Relaxed structures: Fm-3m PbSe(100) on C2/m As2Te3(201)

8 cells of PbSe(100) on 3 of As2Te3(201), with [010] along [010]; the film is strained by +4.8% and −1.8% in the plane and −0.2% along its normal. The learned potential PET-MAD placed the film on the substrate, for up to three pairs of terminations. DFT then relaxed up to 6 Å on each side of the interface, with the rest of the substrate held and the rest of the film rigid, and the same atoms of each slab alone.

The interface (48 As, 64 Pb, 64 Se and 72 Te atoms), relaxed in r2SCAN+rVV10:
248
Lattice="-12.0649 0 0 -6.0325 -12.8839 0 0 0 60.48" pbc="T T F"
Te -14.069 -12.171 7.478
Te -10.047 -12.171 7.478
Te -6.025 -12.171 7.478
Te -16.081 -8.785 8.036
Te -12.059 -8.785 8.036
Te -8.037 -8.785 8.036
Te -14.081 -5.152 8.736
Te -10.06 -5.152 8.736
Te -6.038 -5.152 8.736
As -12.053 -1.547 8.781
As -8.032 -1.547 8.781
As -4.01 -1.547 8.781
As -16.088 -11.185 9.321
As -12.067 -11.185 9.321
As -8.045 -11.185 9.321
As -14.078 -8.048 9.917
As -10.057 -8.048 9.917
As -6.035 -8.048 9.917
As -12.061 -4.759 10.518
As -8.04 -4.759 10.518
As -4.018 -4.759 10.518
Te -10.043 -1.137 10.524
Te -6.021 -1.137 10.524
Te -2 -1.137 10.524
Te -14.07 -10.426 11.212
Te -10.048 -10.426 11.212
Te -6.026 -10.426 11.212
Te -12.059 -7.056 11.805
Te -8.038 -7.056 11.805
Te -4.016 -7.056 11.805
Te -10.054 -3.829 13.125
Te -6.032 -3.829 13.125
Te -2.011 -3.829 13.125
Te -12.065 -0.462 13.768
Te -8.043 -0.462 13.768
Te -4.022 -0.462 13.768
As -14.076 -6.161 14.363
As -10.054 -6.161 14.363
As -6.032 -6.161 14.363
Te -16.087 -9.829 14.509
Te -12.065 -9.829 14.509
Te -8.043 -9.829 14.509
As -12.065 -2.903 15.046
As -8.043 -2.903 15.046
As -4.022 -2.903 15.046
As -16.087 -12.614 15.617
As -12.065 -12.614 15.617
As -8.043 -12.614 15.617
Te -12.065 -5.688 16.154
Te -8.043 -5.688 16.154
Te -4.022 -5.688 16.154
As -14.076 -9.356 16.3
As -10.054 -9.356 16.3
As -6.032 -9.356 16.3
Te -10.054 -2.171 16.895
Te -6.032 -2.171 16.895
Te -2.011 -2.171 16.895
Te -14.076 -11.688 17.538
Te -10.054 -11.688 17.538
Te -6.032 -11.688 17.538
Te -12.065 -8.456 18.806
Te -8.043 -8.456 18.806
Te -4.022 -8.456 18.806
Te -14.076 -5.089 19.448
Te -10.054 -5.089 19.448
Te -6.032 -5.089 19.448
As -16.087 -10.788 20.044
As -12.065 -10.788 20.044
As -8.043 -10.788 20.044
Te -12.065 -1.572 20.19
Te -8.043 -1.572 20.19
Te -4.022 -1.572 20.19
As -14.076 -7.53 20.727
As -10.054 -7.53 20.727
As -6.032 -7.53 20.727
As -12.065 -4.357 21.298
As -8.043 -4.357 21.298
As -4.022 -4.357 21.298
Te -14.076 -10.315 21.835
Te -10.054 -10.315 21.835
Te -6.032 -10.315 21.835
As -10.054 -1.099 21.98
As -6.032 -1.099 21.98
As -2.011 -1.099 21.98
Te -12.065 -6.798 22.576
Te -8.043 -6.798 22.576
Te -4.022 -6.798 22.576
Te -10.054 -3.431 23.219
Te -6.032 -3.431 23.219
Te -2.011 -3.431 23.219
Te -12.07 -0.24 24.536
Te -8.049 -0.233 24.534
Te -4.03 -0.246 24.552
Te -12.098 -9.768 25.065
Te -8.029 -9.772 25.066
Te -16.097 -9.742 25.096
Te -14.051 -6.239 25.652
Te -6.087 -6.245 25.693
Te -10.048 -6.237 25.757
As -12.072 -2.526 25.839
As -8.048 -2.521 25.829
As -4.029 -2.539 25.864
As -16.102 -12.142 26.42
As -12.065 -12.142 26.426
As -8.057 -12.143 26.44
As -14.071 -9.019 26.886
As -6.069 -9.007 26.932
As -10.056 -8.993 26.991
As -4.017 -5.704 27.36
As -8.039 -5.76 27.492
As -12.101 -5.748 27.453
Te -10.057 -2.051 27.61
Te -6.048 -2.052 27.626
Te -2.014 -2.051 27.631
Te -14.089 -11.365 28.27
Te -10.057 -11.399 28.284
Te -6.044 -11.383 28.28
Te -4.032 -7.903 28.741
Te -12.035 -8.005 28.757
Te -8.091 -8.05 28.762
Se -13.397 -12.866 31.629
Pb -13.428 -9.959 31.636
Pb -10.386 -6.702 31.625
Pb -13.404 -3.443 31.625
Pb -7.368 -3.407 31.631
Se -10.387 -3.164 31.58
Se -4.349 -3.187 31.571
Pb -10.387 -0.257 31.599
Pb -4.36 -0.278 31.626
Se -1.349 -0.004 31.612
Pb -7.359 -10.003 31.661
Se -16.426 -9.633 31.688
Se -10.386 -9.626 31.678
Pb -4.364 -6.631 31.73
Se -13.411 -6.326 31.67
Se -7.348 -6.279 31.69
Se -13.406 -9.654 34.547
Se -7.371 -9.65 34.55
Se -10.385 -6.429 34.547
Pb -10.387 -3.385 34.518
Pb -4.356 -3.382 34.542
Se -13.404 -3.198 34.54
Se -7.369 -3.185 34.54
Pb -1.341 -0.178 34.55
Se -10.39 -0.004 34.512
Se -4.353 -0.002 34.539
Pb -16.421 -9.837 34.58
Pb -10.392 -9.829 34.564
Pb -13.401 -6.607 34.568
Pb -7.373 -6.604 34.579
Pb -7.373 -0.158 34.555
Se -4.351 -6.423 34.66
Se -16.421 -9.704 37.711
Pb -13.404 -9.704 37.711
Se -10.388 -9.704 37.711
Pb -7.372 -9.704 37.711
Se -13.404 -6.482 37.711
Pb -10.388 -6.482 37.711
Se -7.372 -6.482 37.711
Pb -4.356 -6.482 37.711
Pb -13.404 -3.261 37.711
Se -10.388 -3.261 37.711
Pb -7.372 -3.261 37.711
Se -4.355 -3.261 37.711
Pb -10.388 -0.041 37.711
Se -7.372 -0.041 37.711
Pb -4.355 -0.041 37.711
Se -1.339 -0.041 37.711
Pb -16.421 -9.704 40.778
Se -13.404 -9.704 40.778
Pb -10.388 -9.704 40.778
Se -7.372 -9.704 40.778
Pb -13.404 -6.482 40.778
Se -10.388 -6.482 40.778
Pb -7.372 -6.482 40.778
Se -4.356 -6.482 40.778
Se -13.404 -3.261 40.778
Pb -10.388 -3.261 40.778
Se -7.372 -3.261 40.778
Pb -4.355 -3.261 40.778
Se -10.388 -0.041 40.778
Pb -7.372 -0.041 40.778
Se -4.355 -0.041 40.778
Pb -1.339 -0.041 40.778
Se -16.421 -9.704 43.846
Pb -13.404 -9.704 43.846
Se -10.388 -9.704 43.846
Pb -7.372 -9.704 43.846
Se -13.404 -6.482 43.846
Pb -10.388 -6.482 43.846
Se -7.372 -6.482 43.846
Pb -4.356 -6.482 43.846
Pb -13.404 -3.261 43.846
Se -10.388 -3.261 43.846
Pb -7.372 -3.261 43.846
Se -4.355 -3.261 43.846
Pb -10.388 -0.041 43.846
Se -7.372 -0.041 43.846
Pb -4.355 -0.041 43.846
Se -1.339 -0.041 43.846
Pb -16.421 -9.704 46.914
Se -13.404 -9.704 46.914
Pb -10.388 -9.704 46.914
Se -7.372 -9.704 46.914
Pb -13.404 -6.482 46.914
Se -10.388 -6.482 46.914
Pb -7.372 -6.482 46.914
Se -4.356 -6.482 46.914
Se -13.404 -3.261 46.914
Pb -10.388 -3.261 46.914
Se -7.372 -3.261 46.914
Pb -4.355 -3.261 46.914
Se -10.388 -0.041 46.914
Pb -7.372 -0.041 46.914
Se -4.355 -0.041 46.914
Pb -1.339 -0.041 46.914
Se -16.415 -9.796 50.096
Se -10.383 -9.796 50.096
Pb -13.401 -9.695 50.096
Pb -7.368 -9.695 50.096
Se -13.399 -6.575 50.096
Se -7.367 -6.575 50.096
Pb -10.384 -6.474 50.096
Pb -4.352 -6.474 50.096
Se -10.383 -3.354 50.096
Se -4.35 -3.354 50.096
Pb -13.401 -3.253 50.096
Pb -7.368 -3.253 50.096
Se -7.367 -0.133 50.096
Se -1.334 -0.133 50.096
Pb -10.384 -0.032 50.096
Pb -4.352 -0.032 50.096
Pb -13.405 -12.798 52.977
Pb -7.373 -12.798 52.977
Se -13.402 -9.912 52.999
Se -7.37 -9.912 52.999
Pb -16.422 -9.577 52.977
Pb -10.389 -9.577 52.977
Se -10.386 -6.691 52.999
Se -4.354 -6.691 52.999
Pb -13.405 -6.356 52.977
Pb -7.373 -6.356 52.977
Se -13.402 -3.469 52.999
Se -7.37 -3.469 52.999
Pb -10.389 -3.135 52.977
Pb -4.357 -3.135 52.977
Se -10.386 -0.248 52.999
Se -4.354 -0.248 52.999

The strained slab of Fm-3m PbSe(100) alone (64 Pb and 64 Se atoms), relaxed in r2SCAN+rVV10:
128
Lattice="-12.0649 0 0 -6.0325 -12.8839 0 0 0 34.56" pbc="T T F"
Pb -16.44 -12.832 6.623
Pb -10.408 -12.832 6.623
Se -16.439 -9.949 6.594
Se -10.407 -9.949 6.594
Pb -13.424 -9.611 6.623
Pb -7.391 -9.611 6.623
Se -13.423 -6.728 6.594
Se -7.391 -6.728 6.594
Pb -10.407 -6.39 6.623
Pb -4.375 -6.39 6.623
Se -10.407 -3.507 6.594
Se -4.375 -3.507 6.594
Pb -13.424 -3.169 6.623
Pb -7.391 -3.169 6.623
Se -7.391 -0.286 6.594
Se -1.359 -0.286 6.594
Se -13.411 -9.877 9.507
Se -7.378 -9.877 9.507
Pb -16.431 -9.778 9.502
Pb -10.398 -9.778 9.502
Se -10.395 -6.656 9.507
Se -4.362 -6.656 9.507
Pb -13.415 -6.557 9.502
Pb -7.382 -6.557 9.502
Se -13.411 -3.435 9.507
Se -7.378 -3.435 9.507
Pb -10.398 -3.336 9.502
Pb -4.366 -3.336 9.502
Se -10.395 -0.214 9.507
Se -4.362 -0.214 9.507
Pb -7.382 -0.115 9.502
Pb -1.349 -0.115 9.502
Se -16.436 -9.773 12.678
Pb -13.42 -9.773 12.678
Se -10.403 -9.773 12.678
Pb -7.387 -9.773 12.678
Se -13.42 -6.552 12.678
Pb -10.403 -6.552 12.678
Se -7.387 -6.552 12.678
Pb -4.371 -6.552 12.678
Pb -13.42 -3.331 12.678
Se -10.403 -3.331 12.678
Pb -7.387 -3.331 12.678
Se -4.371 -3.331 12.678
Pb -10.403 -0.11 12.678
Se -7.387 -0.11 12.678
Pb -4.371 -0.11 12.678
Se -1.355 -0.11 12.678
Pb -16.436 -9.773 15.746
Se -13.42 -9.773 15.746
Pb -10.403 -9.773 15.746
Se -7.387 -9.773 15.746
Pb -13.42 -6.552 15.746
Se -10.403 -6.552 15.746
Pb -7.387 -6.552 15.746
Se -4.371 -6.552 15.746
Se -13.42 -3.331 15.746
Pb -10.403 -3.331 15.746
Se -7.387 -3.331 15.746
Pb -4.371 -3.331 15.746
Se -10.403 -0.11 15.746
Pb -7.387 -0.11 15.746
Se -4.371 -0.11 15.746
Pb -1.355 -0.11 15.746
Se -16.436 -9.773 18.813
Pb -13.42 -9.773 18.813
Se -10.403 -9.773 18.813
Pb -7.387 -9.773 18.813
Se -13.42 -6.552 18.813
Pb -10.403 -6.552 18.813
Se -7.387 -6.552 18.813
Pb -4.371 -6.552 18.813
Pb -13.42 -3.331 18.813
Se -10.403 -3.331 18.813
Pb -7.387 -3.331 18.813
Se -4.371 -3.331 18.813
Pb -10.403 -0.11 18.813
Se -7.387 -0.11 18.813
Pb -4.371 -0.11 18.813
Se -1.355 -0.11 18.813
Pb -16.436 -9.773 21.881
Se -13.42 -9.773 21.881
Pb -10.403 -9.773 21.881
Se -7.387 -9.773 21.881
Pb -13.42 -6.552 21.881
Se -10.403 -6.552 21.881
Pb -7.387 -6.552 21.881
Se -4.371 -6.552 21.881
Se -13.42 -3.331 21.881
Pb -10.403 -3.331 21.881
Se -7.387 -3.331 21.881
Pb -4.371 -3.331 21.881
Se -10.403 -0.11 21.881
Pb -7.387 -0.11 21.881
Se -4.371 -0.11 21.881
Pb -1.355 -0.11 21.881
Se -16.431 -9.865 25.064
Se -10.398 -9.865 25.064
Pb -13.416 -9.764 25.064
Pb -7.384 -9.764 25.064
Se -13.415 -6.644 25.064
Se -7.382 -6.644 25.064
Pb -10.4 -6.543 25.064
Pb -4.367 -6.543 25.064
Se -10.398 -3.423 25.064
Se -4.366 -3.423 25.064
Pb -13.416 -3.322 25.064
Pb -7.384 -3.322 25.064
Se -7.382 -0.202 25.064
Se -1.35 -0.202 25.064
Pb -10.4 -0.101 25.064
Pb -4.367 -0.101 25.064
Pb -13.421 -12.867 27.945
Pb -7.388 -12.867 27.945
Pb -16.437 -9.646 27.945
Pb -10.405 -9.646 27.945
Pb -13.421 -6.426 27.945
Pb -7.388 -6.426 27.945
Pb -10.405 -3.205 27.945
Pb -4.372 -3.205 27.945
Se -13.418 -9.981 27.966
Se -7.385 -9.981 27.966
Se -10.401 -6.76 27.966
Se -4.369 -6.76 27.966
Se -13.418 -3.539 27.966
Se -7.385 -3.539 27.966
Se -10.401 -0.318 27.966
Se -4.369 -0.318 27.966
